Relaxed structures from a DFT study of Ni(cyclo[C(CHCH3)CHCHCHCH]) adsorbed on Al/Ni-terminated NiAl(110) precovered with 2.1 I per nm²

They can include metastable forms and reference structures, such as a clean host or a free molecule. Learned potentials proposed many of the starting structures, and made any amorphous part.

A slab (Al32C7H8I2Ni33), relaxed in rev-vdW-DF2 with the first 32 atoms held:
82
Lattice="9.9787 0 0 -3.3262 9.408 0 0 0 22.5" pbc="T T F"
Ni 0 0 6
Al 2.495 0 6
Ni 4.989 0 6
Al 7.484 0 6
Al -0.832 2.352 6
Ni 1.663 2.352 6
Al 4.158 2.352 6
Ni 6.652 2.352 6
Ni -1.663 4.704 6
Al 0.832 4.704 6
Ni 3.326 4.704 6
Al 5.821 4.704 6
Al -2.495 7.056 6
Ni 0 7.056 6
Al 2.495 7.056 6
Ni 4.989 7.056 6
Al 0.832 1.176 8.037
Ni 3.326 1.176 8.037
Al 5.821 1.176 8.037
Ni 8.316 1.176 8.037
Ni 0 3.528 8.037
Al 2.495 3.528 8.037
Ni 4.989 3.528 8.037
Al 7.484 3.528 8.037
Al -0.832 5.88 8.037
Ni 1.663 5.88 8.037
Al 4.158 5.88 8.037
Ni 6.653 5.88 8.037
Ni -1.663 8.232 8.037
Al 0.832 8.232 8.037
Ni 3.326 8.232 8.037
Al 5.821 8.232 8.037
Al 7.523 0.04 10.008
Al -0.827 2.348 10.027
Ni 1.658 2.348 10.036
Al 4.17 2.36 10.044
Al 0.82 4.68 10.033
Ni 3.317 4.717 10.039
Al -0.791 9.391 10.044
Ni 0.052 0.005 10.071
Ni 5.027 0.029 10.093
Ni 6.649 2.332 10.077
Al 5.797 4.706 10.055
Ni 8.289 4.686 10.072
Al 2.483 7.047 10.075
Ni 4.985 7.026 10.057
Al 7.48 7.043 10.053
Ni -0.008 7.062 10.066
Ni 3.383 1.179 11.946
Ni 3.418 8.345 11.88
Ni 8.338 1.216 11.994
Ni -0.04 3.496 11.998
Ni 4.961 3.529 11.98
Ni 1.598 5.763 11.991
Ni 6.582 5.856 12.014
Ni -1.621 8.23 11.996
Al 0.948 1.143 12.096
Al 2.514 3.514 12.127
Al 7.401 3.538 12.092
Al -0.801 5.834 12.089
Al 5.789 8.262 12.053
Al 0.884 8.198 12.179
Al 4.065 5.914 12.27
Al 5.814 1.159 12.616
Ni 2.497 7.208 13.736
I -0.53 2.181 14.296
I 7.463 7.07 14.269
C 5.672 0.98 14.725
H 3.513 1.353 14.865
H 6.609 1.462 15.048
H 4.516 2.795 15.043
C 2.397 8.956 15.069
H 0.227 8.352 15.2
H 4.599 8.532 15.217
C 4.461 1.722 15.29
C 1.275 8.065 15.253
C 3.58 8.157 15.281
C 1.764 6.772 15.628
C 3.195 6.833 15.656
H 1.153 5.904 15.866
H 3.867 6.024 15.932
H 4.403 1.619 16.389

A slab (Al32C7H8I2Ni33), relaxed in rev-vdW-DF2 with the first 32 atoms held:
82
Lattice="9.9787 0 0 -3.3262 9.408 0 0 0 22.5" pbc="T T F"
Ni 0 0 6
Al 2.495 0 6
Ni 4.989 0 6
Al 7.484 0 6
Al -0.832 2.352 6
Ni 1.663 2.352 6
Al 4.158 2.352 6
Ni 6.652 2.352 6
Ni -1.663 4.704 6
Al 0.832 4.704 6
Ni 3.326 4.704 6
Al 5.821 4.704 6
Al -2.495 7.056 6
Ni 0 7.056 6
Al 2.495 7.056 6
Ni 4.989 7.056 6
Al 0.832 1.176 8.037
Ni 3.326 1.176 8.037
Al 5.821 1.176 8.037
Ni 8.316 1.176 8.037
Ni 0 3.528 8.037
Al 2.495 3.528 8.037
Ni 4.989 3.528 8.037
Al 7.484 3.528 8.037
Al -0.832 5.88 8.037
Ni 1.663 5.88 8.037
Al 4.158 5.88 8.037
Ni 6.653 5.88 8.037
Ni -1.663 8.232 8.037
Al 0.832 8.232 8.037
Ni 3.326 8.232 8.037
Al 5.821 8.232 8.037
Ni 6.651 2.342 10.042
Al 9.127 2.334 10.037
Ni -1.663 4.701 10.044
Ni 3.315 4.71 10.046
Al 5.816 4.702 10.045
Al 2.506 7.075 10.044
Ni 4.984 7.059 10.047
Al 4.157 9.405 10.039
Al 2.49 0.008 10.059
Ni 4.989 0.031 10.065
Ni 1.673 2.368 10.072
Al 4.14 2.373 10.065
Al 0.829 4.714 10.06
Al -2.482 7.039 10.061
Ni -0.018 7.058 10.065
Ni 6.649 9.381 10.079
Ni 3.32 1.221 12.023
Ni 8.286 1.155 12.009
Ni -0.031 3.476 11.955
Ni 4.98 3.573 11.994
Ni 6.651 5.842 11.988
Ni 1.679 5.954 11.979
Ni -1.656 8.189 12.017
Ni 3.327 8.268 12.014
Al 0.779 1.211 12.07
Al 5.767 1.256 12.101
Al 7.478 3.532 12.146
Al 4.152 5.876 12.147
Al 0.866 8.222 12.069
Al 5.866 8.154 12.099
Al 2.467 3.588 12.222
Al -0.808 5.836 12.212
Ni 0.843 4.658 13.843
I 2.339 0.102 14.3
I 4.301 9.322 14.319
H 6.802 5.984 14.73
H 0.028 2.462 15.556
H 2.606 3.249 15.556
C 0.389 3.489 15.571
C 1.734 3.9 15.565
C 1.761 5.349 15.577
C 0.436 5.819 15.6
H 2.656 5.968 15.56
H 0.136 6.864 15.617
H 7.646 3.681 15.729
C -0.467 4.67 15.681
C 8.137 4.66 15.74
C 7.262 5.854 15.738
H -2.179 6.784 15.97
H 6.42 5.738 16.44

A slab (Al32C7H8I2Ni33), relaxed in rev-vdW-DF2 with the first 32 atoms held:
82
Lattice="9.9787 0 0 -3.3262 9.408 0 0 0 22.5" pbc="T T F"
Ni 0 0 6
Al 2.495 0 6
Ni 4.989 0 6
Al 7.484 0 6
Al -0.832 2.352 6
Ni 1.663 2.352 6
Al 4.158 2.352 6
Ni 6.652 2.352 6
Ni -1.663 4.704 6
Al 0.832 4.704 6
Ni 3.326 4.704 6
Al 5.821 4.704 6
Al -2.495 7.056 6
Ni 0 7.056 6
Al 2.495 7.056 6
Ni 4.989 7.056 6
Al 0.832 1.176 8.037
Ni 3.326 1.176 8.037
Al 5.821 1.176 8.037
Ni 8.316 1.176 8.037
Ni 0 3.528 8.037
Al 2.495 3.528 8.037
Ni 4.989 3.528 8.037
Al 7.484 3.528 8.037
Al -0.832 5.88 8.037
Ni 1.663 5.88 8.037
Al 4.158 5.88 8.037
Ni 6.653 5.88 8.037
Ni -1.663 8.232 8.037
Al 0.832 8.232 8.037
Ni 3.326 8.232 8.037
Al 5.821 8.232 8.037
Ni 0.032 0.018 10.039
Al 7.524 0.033 10.011
Al -0.826 2.343 10.025
Ni 1.656 2.335 10.044
Al 0.824 4.676 10.031
Al 5.812 4.701 10.048
Al 7.484 7.046 10.044
Ni 0.015 7.054 10.029
Al -0.794 9.387 10.02
Ni 5.021 0.015 10.099
Ni 6.63 2.328 10.123
Al 4.172 2.355 10.072
Ni 3.344 4.714 10.067
Ni 8.302 4.689 10.069
Ni 4.989 7.025 10.059
Al 2.486 7.051 10.087
Ni 3.342 1.124 11.94
Ni -1.623 8.22 11.943
Ni 3.459 8.365 11.904
Ni 8.324 1.213 12.001
Ni -0.034 3.494 11.998
Ni 4.973 3.553 12.015
Ni 1.571 5.721 12.004
Ni 6.635 5.91 12.001
Al 0.927 1.104 12.123
Al 2.508 3.487 12.115
Al 7.475 3.518 12.055
Al -0.831 5.892 12.114
Al 5.864 8.245 12.1
Al 4.029 5.97 12.214
Al 0.863 8.166 12.176
Al 5.78 1.116 12.609
Ni 2.485 7.181 13.713
I -0.532 2.152 14.309
I 6.083 4.67 14.274
C 5.489 0.921 14.707
H 3.301 1.063 14.76
H 4.123 2.602 15.018
C 2.282 8.895 15.047
H 6.363 1.465 15.107
H 0.133 8.2 15.123
C 4.184 1.527 15.231
C 1.191 7.959 15.204
C 3.489 8.146 15.293
H 4.495 8.56 15.258
C 1.721 6.686 15.587
C 3.143 6.805 15.655
H 1.141 5.792 15.803
H 3.836 6.023 15.954
H 4.093 1.387 16.323

A slab (Al32C7H8I2Ni33), relaxed in rev-vdW-DF2 with the first 32 atoms held:
82
Lattice="9.9787 0 0 -3.3262 9.408 0 0 0 22.5" pbc="T T F"
Ni 0 0 6
Al 2.495 0 6
Ni 4.989 0 6
Al 7.484 0 6
Al -0.832 2.352 6
Ni 1.663 2.352 6
Al 4.158 2.352 6
Ni 6.652 2.352 6
Ni -1.663 4.704 6
Al 0.832 4.704 6
Ni 3.326 4.704 6
Al 5.821 4.704 6
Al -2.495 7.056 6
Ni 0 7.056 6
Al 2.495 7.056 6
Ni 4.989 7.056 6
Al 0.832 1.176 8.037
Ni 3.326 1.176 8.037
Al 5.821 1.176 8.037
Ni 8.316 1.176 8.037
Ni 0 3.528 8.037
Al 2.495 3.528 8.037
Ni 4.989 3.528 8.037
Al 7.484 3.528 8.037
Al -0.832 5.88 8.037
Ni 1.663 5.88 8.037
Al 4.158 5.88 8.037
Ni 6.653 5.88 8.037
Ni -1.663 8.232 8.037
Al 0.832 8.232 8.037
Ni 3.326 8.232 8.037
Al 5.821 8.232 8.037
Ni 4.979 0.022 10.047
Al -0.818 2.362 10.05
Ni 6.657 2.358 10.037
Al 0.848 4.684 10.045
Al 5.828 4.74 10.034
Al 7.464 7.06 10.026
Al -0.872 9.38 10.013
Ni 6.617 9.388 10.044
Al 7.435 0.001 10.085
Ni 1.679 2.373 10.077
Al 4.166 2.372 10.077
Ni -1.654 4.71 10.056
Ni 3.306 4.711 10.081
Ni 0.004 7.025 10.056
Al 2.498 7.08 10.099
Ni 4.971 7.092 10.078
Ni 3.213 1.068 11.922
Ni 8.311 1.213 11.958
Ni 0.018 3.512 12.029
Ni 5.082 3.669 11.997
Ni 1.67 5.83 12.004
Al -0.828 5.866 12.046
Ni 6.677 5.917 12.011
Ni -1.681 8.188 12.002
Al 0.8 1.164 12.115
Al 5.801 1.226 12.143
Al 7.495 3.527 12.128
Al 4.152 5.912 12.12
Al 0.812 8.238 12.066
Al 5.727 8.304 12.122
Ni 3.227 8.309 12.235
Al 2.647 3.426 12.259
Ni 4.294 2.2 13.729
I 0.842 4.796 14.309
I 7.363 7.182 14.313
C 2.453 8.643 14.278
H 1.678 7.865 14.402
C 5.188 0.513 14.766
H 3.996 7.211 14.88
H 6.938 1.926 14.954
H 4.516 8.905 14.984
H -0.306 9.378 15.038
C 3.806 0.716 15.138
C 5.873 1.744 15.093
C 3.66 8.229 15.125
C 3.661 2.015 15.711
C 4.94 2.656 15.674
H 5.171 3.656 16.034
H 2.744 2.435 16.116
H 3.388 8.248 16.199

A slab (Al32C7H8I2Ni33), relaxed in rev-vdW-DF2 with the first 32 atoms held:
82
Lattice="9.9787 0 0 -3.3262 9.408 0 0 0 22.5" pbc="T T F"
Ni 0 0 6
Al 2.495 0 6
Ni 4.989 0 6
Al 7.484 0 6
Al -0.832 2.352 6
Ni 1.663 2.352 6
Al 4.158 2.352 6
Ni 6.652 2.352 6
Ni -1.663 4.704 6
Al 0.832 4.704 6
Ni 3.326 4.704 6
Al 5.821 4.704 6
Al -2.495 7.056 6
Ni 0 7.056 6
Al 2.495 7.056 6
Ni 4.989 7.056 6
Al 0.832 1.176 8.037
Ni 3.326 1.176 8.037
Al 5.821 1.176 8.037
Ni 8.316 1.176 8.037
Ni 0 3.528 8.037
Al 2.495 3.528 8.037
Ni 4.989 3.528 8.037
Al 7.484 3.528 8.037
Al -0.832 5.88 8.037
Ni 1.663 5.88 8.037
Al 4.158 5.88 8.037
Ni 6.653 5.88 8.037
Ni -1.663 8.232 8.037
Al 0.832 8.232 8.037
Ni 3.326 8.232 8.037
Al 5.821 8.232 8.037
Al 2.513 0.009 10.048
Ni 4.992 0.005 10.042
Al 4.163 2.349 10.038
Ni 3.337 4.694 10.043
Al 5.814 4.685 10.045
Ni 5.008 7.045 10.048
Ni -0.001 7.055 10.042
Al 2.503 7.053 10.039
Al -0.823 2.345 10.057
Ni 6.658 2.322 10.069
Ni 1.67 2.372 10.078
Ni -1.641 4.705 10.062
Al 0.824 4.716 10.06
Al -2.487 7.05 10.057
Al 4.178 9.386 10.062
Ni 6.647 9.392 10.075
Ni 8.325 1.141 12.019
Ni 3.352 1.198 12.011
Ni 4.987 3.495 12.009
Ni 0.005 3.566 12.018
Ni 6.652 5.825 11.98
Ni 1.671 5.914 11.982
Ni 3.331 8.184 11.985
Ni -1.633 8.257 11.987
Al 0.888 1.134 12.077
Al 5.878 1.094 12.1
Al 2.457 3.601 12.099
Al 7.453 3.55 12.067
Al 4.167 5.879 12.143
Al 0.839 8.225 12.131
Al -0.838 5.919 12.214
Al 5.833 8.185 12.211
Ni 7.38 7.102 13.854
I -0.746 2.291 14.299
I 4.138 2.365 14.319
H 1.807 6.71 14.848
H 7.382 4.721 15.539
C 7.413 5.808 15.564
H 5.26 6.373 15.579
C 6.307 6.67 15.589
C -1.774 8.003 15.601
C 6.798 8.034 15.609
H -1.121 8.873 15.607
H 6.178 8.928 15.631
H 0.055 5.018 15.673
C -0.059 6.107 15.694
C -1.34 6.606 15.661
C 1.186 6.909 15.745
H 1.002 7.991 15.794
H 1.805 6.618 16.613

A slab (Al32I2Ni32), relaxed in rev-vdW-DF2 with the first 32 atoms held:
66
Lattice="9.9787 0 0 -3.3262 9.408 0 0 0 22.5" pbc="T T F"
Ni 0 0 6
Al 2.495 0 6
Ni 4.989 0 6
Al 7.484 0 6
Al -0.832 2.352 6
Ni 1.663 2.352 6
Al 4.158 2.352 6
Ni 6.652 2.352 6
Ni -1.663 4.704 6
Al 0.832 4.704 6
Ni 3.326 4.704 6
Al 5.821 4.704 6
Al -2.495 7.056 6
Ni 0 7.056 6
Al 2.495 7.056 6
Ni 4.989 7.056 6
Al 0.832 1.176 8.037
Ni 3.326 1.176 8.037
Al 5.821 1.176 8.037
Ni 8.316 1.176 8.037
Ni 0 3.528 8.037
Al 2.495 3.528 8.037
Ni 4.989 3.528 8.037
Al 7.484 3.528 8.037
Al -0.832 5.88 8.037
Ni 1.663 5.88 8.037
Al 4.158 5.88 8.037
Ni 6.653 5.88 8.037
Ni -1.663 8.232 8.037
Al 0.832 8.232 8.037
Ni 3.326 8.232 8.037
Al 5.821 8.232 8.037
Ni 4.99 0 10.026
Al 4.16 2.353 10.039
Ni 3.327 4.704 10.023
Al 2.493 7.055 10.039
Ni 0 0 10.084
Al 2.502 0 10.059
Al 7.478 -0.001 10.059
Ni 6.664 2.334 10.051
Al -0.829 2.351 10.054
Ni 1.655 2.369 10.053
Ni -1.663 4.704 10.075
Al 0.838 4.705 10.059
Al 5.816 4.703 10.059
Ni 4.998 7.038 10.053
Ni -0.011 7.074 10.051
Al 7.483 7.056 10.054
Ni 3.354 1.203 11.976
Ni 8.295 1.166 12.012
Ni 0.011 3.546 12.014
Ni 4.966 3.502 11.979
Ni 1.688 5.906 11.979
Ni 6.644 5.861 12.014
Ni -1.641 8.241 12.012
Ni 3.299 8.204 11.976
Al 0.908 1.16 12.094
Al 7.416 3.541 12.092
Al -0.763 5.866 12.091
Al 5.745 8.247 12.094
Al 5.804 1.158 12.162
Al 2.515 3.548 12.154
Al 4.139 5.86 12.154
Al 0.85 8.25 12.162
I -0.74 2.282 14.263
I 7.393 7.127 14.264
